Relaxed structures from a DFT study of interstitial C at the coincidence interface of RuAl(110) with Si-terminated 3C-SiC(111)

They can include metastable forms and reference structures, such as a clean host or a free molecule. Learned potentials proposed many of the starting structures, and made any amorphous part.

A slab (Al78C81Ru78Si80, net moment 19.9 μB), relaxed in r2SCAN with the first 66 atoms held:
317
Lattice="-8.9482 8.4365 0 -5.9655 -12.6547 0 0 0 33.66" pbc="T T F"
Si -3.815 -3.89 14.043
Si -0.074 -0.059 14.044
Si -10.504 2.497 14.022
Si -5.266 -9.76 14.102
Si -7.515 -7.658 14.121
Si -4.512 -6.818 14.068
Si -9.772 -5.571 14.098
Si -6.78 -4.674 14.054
Si -11.979 -3.455 14.092
Si -9.026 -2.583 14.074
Si -6.049 -1.75 14.074
Si -3.044 -0.958 14.117
Si -11.249 -0.465 14.066
Si -8.294 0.38 14.081
Si -5.274 1.254 14.079
Si -2.323 2.077 14.072
Si -7.533 3.328 14.097
Si -4.564 4.195 14.066
Si -9.776 5.386 14.07
Si -6.815 6.277 14.053
C -4.012 -8.504 14.644
C -8.513 -4.281 14.636
C -10.742 -2.168 14.622
C -6.299 4.602 14.642
C -7.003 -9.369 14.675
C -9.242 -7.257 14.709
C -3.278 -5.556 14.661
C -11.516 -5.171 14.701
C -5.529 -3.414 14.696
C -2.553 -2.675 14.686
C -7.768 -1.312 14.749
C -4.812 -0.457 14.726
C -10.011 0.809 14.672
C -7.011 1.589 14.706
C -4.04 2.533 14.726
C -9.258 3.713 14.658
C -8.579 6.693 14.696
C -6.235 -6.356 14.803
C -13.73 -3.068 14.751
C -1.851 0.372 14.762
Ru -6.372 -0.106 16.366
Ru -6.388 -4.475 16.504
Ru -9.369 -4.341 16.546
Ru -3.488 -0.151 16.487
Ru -0.463 -0.214 16.475
Ru -9.481 -8.559 16.567
Ru -6.478 -8.618 16.611
Ru -12.351 -4.352 16.628
Ru -3.326 -4.41 16.563
Ru -9.439 -0.077 16.608
Al -11.008 1.851 16.601
Al -7.975 -6.51 16.725
Al -10.937 -6.439 16.668
Al -4.968 -2.362 16.663
Al -13.923 -2.303 16.742
Al -2.024 -2.256 16.685
Al -10.909 -2.214 16.676
Al -7.884 -2.237 16.699
Ru -12.575 -0.149 16.739
Al -7.847 1.945 16.654
Al -4.851 2.02 16.721
Ru -6.439 4.141 16.685
Al -7.944 6.161 16.658
Al -7.885 -10.7 16.758
Al -4.991 -6.472 16.762
Ru -9.382 3.953 16.754
Si -5.339 -9.698 6.506
Si -7.563 -7.614 6.516
Si -4.584 -6.766 6.508
Si -9.772 -5.516 6.517
Si -6.808 -4.664 6.516
Si -3.834 -3.817 6.506
Si -9.021 -2.558 6.513
Si -6.063 -1.708 6.511
Si -3.092 -0.867 6.513
Si -11.297 -0.417 6.505
Si -0.132 -0.043 6.512
Si -8.303 0.399 6.507
Si -5.321 1.244 6.514
Si -2.345 2.087 6.516
Si -10.546 2.509 6.502
Si -7.563 3.347 6.508
Si -4.578 4.192 6.517
Si -9.808 5.454 6.509
Si -6.838 6.282 6.512
Si -12.038 -3.396 6.847
C -7.061 -9.309 7.135
C -4.078 -8.465 7.126
C -9.296 -7.202 7.14
C -6.314 -6.358 7.133
C -3.33 -5.513 7.117
C -11.532 -5.099 7.099
C -8.546 -4.248 7.138
C -5.564 -3.402 7.128
C -13.779 -2.98 7.09
C -2.586 -2.559 7.128
C -10.78 -2.133 7.093
C -7.797 -1.292 7.132
C -4.819 -0.448 7.133
C -1.842 0.394 7.137
C -10.039 0.814 7.122
C -7.056 1.657 7.125
C -4.073 2.503 7.138
C -9.296 3.764 7.121
C -6.313 4.609 7.131
C -8.556 6.716 7.134
Si -7.054 -9.308 9.035
Si -4.073 -8.467 9.031
Si -9.286 -7.206 9.04
Si -6.306 -6.364 9.035
Si -3.326 -5.519 9.017
Si -8.535 -4.254 9.042
Si -5.557 -3.408 9.027
Si -2.583 -2.567 9.027
Si -7.787 -1.298 9.031
Si -4.814 -0.454 9.033
Si -1.84 0.385 9.037
Si -10.036 0.813 9.023
Si -7.051 1.653 9.026
Si -4.067 2.498 9.04
Si -9.293 3.756 9.022
Si -6.313 4.6 9.03
Si -8.556 6.705 9.037
Si -11.528 -5.102 9.064
Si -13.775 -2.983 9.057
Si -10.773 -2.138 9.061
C -6.554 -11.006 9.648
C -11.027 -6.79 9.648
C -5.057 -5.104 9.64
C -13.269 -4.681 9.646
C -2.077 -4.261 9.637
C -12.514 -1.73 9.646
C -9.524 -0.883 9.638
C -11.771 1.224 9.637
C -8.784 2.065 9.641
C -5.802 2.912 9.648
C -8.044 5.014 9.648
C -8.781 -8.896 9.663
C -5.802 -8.059 9.659
C -8.041 -5.947 9.661
C -10.275 -3.838 9.659
C -7.288 -2.992 9.653
C -4.313 -2.146 9.653
C -1.337 -1.307 9.658
C -6.544 -0.036 9.657
C -3.565 0.803 9.663
Si -5.049 -5.112 11.534
Si -2.075 -4.268 11.533
Si -9.524 -0.886 11.546
Si -11.764 1.212 11.536
Si -8.776 2.057 11.541
Si -5.797 2.916 11.547
Si -6.544 -11.003 11.555
Si -8.778 -8.89 11.566
Si -5.79 -8.066 11.566
Si -11.028 -6.793 11.555
Si -8.032 -5.955 11.563
Si -13.264 -4.684 11.552
Si -10.27 -3.843 11.575
Si -7.284 -2.996 11.551
Si -4.31 -2.155 11.552
Si -12.502 -1.735 11.56
Si -1.335 -1.32 11.559
Si -6.543 -0.034 11.559
Si -3.561 0.801 11.564
Si -8.044 5.002 11.55
C -3.81 -3.849 12.146
C -11.251 -0.473 12.145
C -10.515 2.471 12.135
C -5.283 -9.77 12.176
C -7.514 -7.635 12.197
C -4.548 -6.798 12.164
C -9.773 -5.544 12.182
C -6.776 -4.696 12.16
C -12.014 -3.437 12.172
C -9.008 -2.576 12.165
C -6.039 -1.73 12.176
C -3.068 -0.897 12.2
C -0.092 -0.046 12.161
C -8.276 0.367 12.166
C -5.286 1.23 12.178
C -2.311 2.06 12.175
C -7.527 3.307 12.17
C -4.55 4.178 12.155
C -9.775 5.424 12.16
C -6.808 6.278 12.154
Ru -6.448 -10.722 18.743
Al -7.958 -8.583 18.706
Ru -12.399 -6.477 18.741
Ru -3.459 -6.505 18.741
Ru -9.44 -6.445 18.728
Al -13.896 -4.377 18.742
Al -7.914 -4.359 18.678
Al -4.936 -4.379 18.679
Ru -9.408 -2.261 18.695
Ru -6.423 -2.258 18.671
Ru -12.411 -2.236 18.725
Ru -3.475 -2.238 18.698
Al -10.873 -0.155 18.744
Al -4.961 -0.154 18.697
Al -1.944 -0.173 18.729
Al -7.913 -0.146 18.703
Ru -3.437 1.927 18.741
Ru -9.438 2 18.666
Ru -6.418 1.953 18.694
Al -4.9 4.069 18.749
Ru -9.423 6.148 18.677
Al -5.022 -8.594 18.826
Ru -6.464 -6.477 18.766
Al -10.941 -4.346 18.76
Al -10.988 4.078 18.792
Al -7.884 4.073 18.831
Ru -9.409 -8.589 20.843
Al -10.91 -6.475 20.849
Ru -9.416 -4.359 20.834
Ru -6.439 -4.362 20.813
Ru -3.486 -4.37 20.842
Al -13.902 -2.259 20.846
Al -10.903 -2.253 20.822
Al -7.924 -2.254 20.816
Al -4.954 -2.255 20.828
Al -1.971 -2.267 20.821
Ru -3.458 -0.162 20.837
Ru -0.472 -0.167 20.836
Ru -9.411 -0.14 20.823
Ru -6.438 -0.15 20.815
Al -10.907 1.962 20.832
Al -7.94 1.963 20.806
Al -4.942 1.951 20.838
Ru -9.432 4.067 20.849
Al -7.932 6.165 20.833
Al -7.93 -10.716 20.858
Ru -6.475 -8.593 20.871
Al -7.949 -6.468 20.854
Al -4.956 -6.486 20.857
Ru -12.413 -4.372 20.854
Ru -12.403 -0.146 20.857
Ru -6.414 4.06 20.86
Al -10.907 -4.37 22.944
Al -7.927 -4.368 22.937
Al -4.962 -4.371 22.946
Ru -12.391 -2.259 22.939
Ru -9.421 -2.258 22.948
Ru -6.442 -2.259 22.949
Al -7.929 -0.152 22.935
Al -4.946 -0.153 22.948
Al -10.906 -0.146 22.94
Ru -6.453 1.956 22.935
Al -10.92 4.065 22.942
Al -7.931 4.071 22.943
Ru -6.44 -10.701 22.958
Al -7.942 -8.592 22.986
Al -4.959 -8.588 22.96
Ru -12.407 -6.477 22.955
Ru -9.422 -6.477 22.964
Ru -6.447 -6.479 22.964
Ru -3.457 -6.478 22.959
Al -13.908 -4.371 22.959
Ru -3.46 -2.265 22.951
Al -1.968 -0.153 22.957
Ru -9.418 1.96 22.951
Ru -3.46 1.954 22.954
Al -4.933 4.067 22.964
Ru -9.429 6.173 22.95
Al -7.933 -10.697 25.046
Ru -12.4 -4.372 25.04
Ru -9.423 -4.369 25.037
Ru -6.443 -4.367 25.04
Ru -3.458 -4.37 25.036
Al -13.859 -2.259 25.01
Ru -9.423 -0.152 25.032
Ru -6.446 -0.159 25.039
Ru -12.4 -0.144 25.042
Al -4.99 1.955 25.007
Ru -9.42 4.067 25.037
Ru -6.446 4.073 25.041
Ru -9.424 -8.602 25.087
Ru -6.445 -8.601 25.085
Al -10.911 -6.483 25.056
Al -7.935 -6.478 25.073
Al -4.957 -6.483 25.063
Al -10.915 -2.259 25.063
Al -7.936 -2.261 25.055
Al -4.945 -2.257 25.056
Al -1.967 -2.261 25.063
Ru -3.456 -0.14 25.074
Ru -0.481 -0.138 25.076
Al -10.908 1.959 25.057
Al -7.926 1.956 25.063
Al -7.938 6.183 25.051
Al -4.938 -8.553 27.149
Ru -12.408 -6.481 27.143
Ru -3.449 -6.471 27.145
Al -13.883 -4.385 27.143
Al -7.944 -4.367 27.129
Al -4.948 -4.37 27.127
Al -10.931 -4.345 27.129
Ru -6.447 -2.271 27.145
Al -10.916 -0.155 27.127
Al -7.93 -0.151 27.126
Al -4.961 -0.187 27.144
Ru -9.423 1.952 27.147
Al -7.916 4.041 27.13
Al -10.905 4.065 27.124
Al -4.966 4.078 27.149
Ru -6.443 -10.692 27.211
Al -7.94 -8.524 27.175
Ru -9.45 -6.453 27.162
Ru -6.438 -6.452 27.164
Ru -9.422 -2.254 27.151
Ru -3.462 -2.284 27.157
Ru -12.435 -2.25 27.151
Al -1.959 -0.215 27.162
Ru -6.414 1.942 27.153
Ru -3.455 1.949 27.209
Ru -9.401 6.151 27.154
C -7.933 -10.667 28.289

A slab (Al78C81Ru78Si80, net moment 20.2 μB), relaxed in r2SCAN with the first 66 atoms held:
317
Lattice="-8.9482 8.4365 0 -5.9655 -12.6547 0 0 0 33.66" pbc="T T F"
Si -3.815 -3.89 14.043
Si -0.074 -0.059 14.044
Si -10.504 2.497 14.022
Si -5.266 -9.76 14.102
Si -7.515 -7.658 14.121
Si -4.512 -6.818 14.068
Si -9.772 -5.571 14.098
Si -6.78 -4.674 14.054
Si -11.979 -3.455 14.092
Si -9.026 -2.583 14.074
Si -6.049 -1.75 14.074
Si -3.044 -0.958 14.117
Si -11.249 -0.465 14.066
Si -8.294 0.38 14.081
Si -5.274 1.254 14.079
Si -2.323 2.077 14.072
Si -7.533 3.328 14.097
Si -4.564 4.195 14.066
Si -9.776 5.386 14.07
Si -6.815 6.277 14.053
C -4.012 -8.504 14.644
C -8.513 -4.281 14.636
C -10.742 -2.168 14.622
C -6.299 4.602 14.642
C -7.003 -9.369 14.675
C -9.242 -7.257 14.709
C -3.278 -5.556 14.661
C -11.516 -5.171 14.701
C -5.529 -3.414 14.696
C -2.553 -2.675 14.686
C -7.768 -1.312 14.749
C -4.812 -0.457 14.726
C -10.011 0.809 14.672
C -7.011 1.589 14.706
C -4.04 2.533 14.726
C -9.258 3.713 14.658
C -8.579 6.693 14.696
C -6.235 -6.356 14.803
C -13.73 -3.068 14.751
C -1.851 0.372 14.762
Ru -6.372 -0.106 16.366
Ru -6.388 -4.475 16.504
Ru -9.369 -4.341 16.546
Ru -3.488 -0.151 16.487
Ru -0.463 -0.214 16.475
Ru -9.481 -8.559 16.567
Ru -6.478 -8.618 16.611
Ru -12.351 -4.352 16.628
Ru -3.326 -4.41 16.563
Ru -9.439 -0.077 16.608
Al -11.008 1.851 16.601
Al -7.975 -6.51 16.725
Al -10.937 -6.439 16.668
Al -4.968 -2.362 16.663
Al -13.923 -2.303 16.742
Al -2.024 -2.256 16.685
Al -10.909 -2.214 16.676
Al -7.884 -2.237 16.699
Ru -12.575 -0.149 16.739
Al -7.847 1.945 16.654
Al -4.851 2.02 16.721
Ru -6.439 4.141 16.685
Al -7.944 6.161 16.658
Al -7.885 -10.7 16.758
Al -4.991 -6.472 16.762
Ru -9.382 3.953 16.754
C -13.774 -2.982 5.739
Si -7.56 -7.609 6.494
Si -4.592 -6.776 6.49
Si -9.796 -5.499 6.5
Si -6.818 -4.663 6.513
Si -3.838 -3.822 6.499
Si -9.053 -2.562 6.496
Si -6.068 -1.711 6.503
Si -3.084 -0.873 6.492
Si -11.278 -0.428 6.481
Si -8.304 0.399 6.499
Si -5.323 1.244 6.505
Si -2.361 2.091 6.487
Si -10.544 2.512 6.492
Si -7.56 3.348 6.498
Si -4.579 4.193 6.507
Si -9.807 5.468 6.49
Si -6.813 6.284 6.488
Si -5.307 -9.792 6.624
Si -12.117 -3.378 6.628
Si -0.053 0.029 6.629
C -7.045 -9.33 7.089
C -4.077 -8.493 7.087
C -9.296 -7.198 7.121
C -6.315 -6.362 7.127
C -3.334 -5.524 7.107
C -11.56 -5.076 7.091
C -8.555 -4.247 7.132
C -5.567 -3.404 7.123
C -2.584 -2.559 7.12
C -10.818 -2.14 7.086
C -7.809 -1.297 7.118
C -4.812 -0.448 7.121
C -1.813 0.405 7.091
C -10.038 0.819 7.114
C -7.056 1.657 7.118
C -4.073 2.503 7.131
C -9.293 3.778 7.109
C -6.311 4.608 7.123
C -8.538 6.743 7.094
C -13.775 -2.978 7.424
Si -7.051 -9.317 9.036
Si -4.069 -8.48 9.031
Si -9.29 -7.201 9.027
Si -6.309 -6.364 9.03
Si -3.328 -5.522 9.009
Si -11.535 -5.091 9.036
Si -8.543 -4.252 9.035
Si -5.56 -3.409 9.023
Si -2.583 -2.568 9.021
Si -10.786 -2.143 9.034
Si -7.794 -1.3 9.021
Si -4.814 -0.456 9.024
Si -1.83 0.391 9.037
Si -10.034 0.809 9.015
Si -7.051 1.653 9.02
Si -4.068 2.499 9.032
Si -9.293 3.759 9.013
Si -6.308 4.604 9.022
Si -8.545 6.715 9.037
Si -13.767 -2.984 9.217
C -8.778 -8.894 9.646
C -5.801 -8.063 9.647
C -11.029 -6.783 9.636
C -5.058 -5.106 9.634
C -2.078 -4.262 9.629
C -7.291 -2.992 9.647
C -4.312 -2.146 9.647
C -1.333 -1.305 9.646
C -9.53 -0.887 9.628
C -6.545 -0.038 9.647
C -3.561 0.802 9.649
C -11.773 1.221 9.624
C -8.785 2.067 9.633
C -5.801 2.913 9.642
C -8.044 5.018 9.635
C -6.57 -11.001 9.698
C -8.042 -5.947 9.654
C -13.263 -4.697 9.694
C -10.281 -3.836 9.651
C -12.5 -1.718 9.695
Si -11.027 -6.792 11.546
Si -5.05 -5.112 11.531
Si -2.075 -4.268 11.529
Si -7.286 -2.996 11.547
Si -4.311 -2.156 11.548
Si -9.523 -0.886 11.538
Si -11.763 1.212 11.532
Si -8.776 2.057 11.536
Si -5.797 2.917 11.543
Si -8.044 5.002 11.546
Si -6.56 -10.999 11.583
Si -8.778 -8.888 11.562
Si -5.79 -8.068 11.564
Si -8.034 -5.954 11.558
Si -13.257 -4.697 11.576
Si -10.273 -3.842 11.566
Si -12.49 -1.725 11.585
Si -1.334 -1.319 11.556
Si -6.543 -0.035 11.553
Si -3.562 0.8 11.56
C -3.81 -3.849 12.143
C -10.515 2.472 12.13
C -4.549 4.178 12.148
C -5.283 -9.768 12.184
C -7.514 -7.635 12.192
C -4.548 -6.799 12.16
C -9.774 -5.543 12.178
C -6.777 -4.696 12.157
C -12.012 -3.436 12.181
C -9.009 -2.576 12.163
C -6.039 -1.73 12.173
C -3.067 -0.897 12.196
C -11.243 -0.465 12.155
C -0.093 -0.047 12.167
C -8.275 0.367 12.162
C -5.287 1.229 12.172
C -2.322 2.063 12.184
C -7.528 3.307 12.165
C -9.775 5.424 12.155
C -6.805 6.268 12.163
Ru -6.447 -10.722 18.744
Al -7.957 -8.583 18.705
Ru -12.399 -6.477 18.741
Ru -3.459 -6.505 18.741
Ru -9.441 -6.444 18.728
Al -13.895 -4.377 18.741
Al -7.914 -4.359 18.678
Al -4.936 -4.378 18.679
Ru -9.408 -2.26 18.696
Ru -6.423 -2.257 18.67
Ru -12.41 -2.235 18.726
Ru -3.474 -2.238 18.698
Al -10.872 -0.156 18.744
Al -4.962 -0.153 18.696
Al -1.944 -0.173 18.728
Al -7.914 -0.146 18.703
Ru -3.437 1.928 18.742
Ru -9.437 1.999 18.668
Ru -6.419 1.954 18.695
Al -4.901 4.069 18.748
Ru -9.423 6.148 18.678
Al -5.021 -8.594 18.825
Ru -6.464 -6.477 18.766
Al -10.94 -4.345 18.76
Al -10.988 4.078 18.791
Al -7.886 4.073 18.831
Ru -9.41 -8.589 20.84
Al -10.912 -6.474 20.849
Ru -9.415 -4.357 20.834
Ru -6.439 -4.361 20.813
Ru -3.485 -4.369 20.842
Al -13.9 -2.26 20.849
Al -10.907 -2.253 20.83
Al -7.923 -2.253 20.816
Al -4.956 -2.255 20.826
Al -1.97 -2.266 20.822
Ru -3.459 -0.16 20.834
Ru -0.471 -0.166 20.834
Ru -9.411 -0.14 20.824
Ru -6.439 -0.148 20.814
Al -10.908 1.962 20.832
Al -7.936 1.964 20.815
Al -4.944 1.952 20.841
Ru -9.432 4.066 20.849
Al -7.931 6.166 20.834
Al -7.93 -10.716 20.86
Ru -6.474 -8.595 20.869
Al -7.95 -6.469 20.853
Al -4.954 -6.486 20.856
Ru -12.411 -4.372 20.852
Ru -12.401 -0.147 20.855
Ru -6.416 4.061 20.859
Al -10.908 -4.366 22.946
Al -7.927 -4.366 22.94
Al -4.962 -4.371 22.948
Ru -9.419 -2.257 22.947
Ru -6.443 -2.258 22.948
Ru -3.461 -2.264 22.948
Al -4.952 -0.152 22.939
Al -1.968 -0.155 22.944
Al -10.907 -0.149 22.942
Al -7.928 -0.148 22.936
Al -10.921 4.065 22.945
Al -7.93 4.067 22.945
Ru -6.439 -10.701 22.965
Al -7.943 -8.59 22.972
Al -4.953 -8.587 22.952
Ru -12.406 -6.477 22.959
Ru -9.425 -6.474 22.964
Ru -6.446 -6.479 22.961
Ru -3.456 -6.478 22.958
Al -13.902 -4.372 22.952
Ru -12.404 -2.26 22.955
Ru -9.42 1.959 22.95
Ru -6.441 1.958 22.951
Ru -3.46 1.955 22.961
Al -4.938 4.069 22.957
Ru -9.427 6.172 22.951
Ru -12.404 -4.368 25.043
Ru -9.42 -4.368 25.044
Ru -6.443 -4.369 25.046
Ru -3.458 -4.369 25.041
Ru -9.422 -0.152 25.039
Ru -6.441 -0.152 25.041
Ru -3.461 -0.153 25.043
Ru -0.478 -0.152 25.046
Ru -12.405 -0.15 25.044
Ru -9.423 4.067 25.043
Ru -6.442 4.068 25.045
Al -7.934 -10.697 25.064
Ru -9.427 -8.588 25.058
Ru -6.44 -8.589 25.054
Al -10.915 -6.478 25.065
Al -7.933 -6.479 25.066
Al -4.952 -6.478 25.059
Al -13.896 -2.261 25.063
Al -10.911 -2.26 25.056
Al -7.931 -2.26 25.054
Al -4.951 -2.262 25.053
Al -1.969 -2.261 25.055
Al -10.912 1.958 25.057
Al -7.93 1.957 25.055
Al -4.952 1.957 25.059
Al -7.934 6.177 25.059
Al -7.932 -8.587 27.139
Al -4.946 -8.588 27.133
Al -13.897 -4.368 27.128
Al -10.914 -4.37 27.128
Al -7.932 -4.371 27.132
Al -4.948 -4.37 27.128
Al -10.911 -0.152 27.126
Al -7.933 -0.153 27.125
Al -4.952 -0.151 27.127
Al -1.969 -0.15 27.129
Ru -9.423 1.959 27.149
Al -10.916 4.068 27.125
Al -7.934 4.068 27.128
Al -4.954 4.066 27.136
Ru -6.439 -10.695 27.158
Ru -12.409 -6.479 27.155
Ru -9.426 -6.479 27.16
Ru -6.439 -6.477 27.159
Ru -3.455 -6.479 27.15
Ru -12.403 -2.261 27.152
Ru -9.421 -2.262 27.152
Ru -6.441 -2.262 27.151
Ru -3.461 -2.26 27.151
Ru -6.444 1.954 27.152
Ru -3.459 1.957 27.158
Ru -9.426 6.178 27.151
